Relaxed crystal structures

Fe5O7 (Cm), relaxed in r2SCAN+U:
{"group": "Cm", "cell": {"a": 9.618, "b": 2.882, "c": 8.766, "beta": 105.07}, "sites": [["Fe", "2a", 0, 0, 0], ["Fe", "2a", 0.1067, 0, 0.4027], ["Fe", "2a", 0.217, 0, 0.826], ["Fe", "2a", 0.4116, 0, 0.5965], ["Fe", "2a", 0.8072, 0, 0.222], ["O", "2a", 0.0619, 0, 0.6267], ["O", "2a", 0.1435, 0, 0.1956], ["O", "2a", 0.369, 0, 0.0423], ["O", "2a", 0.4572, 0, 0.3697], ["O", "2a", 0.6068, 0, 0.9084], ["O", "2a", 0.7631, 0, 0.4692], ["O", "2a", 0.844, 0, 0.7706]]}
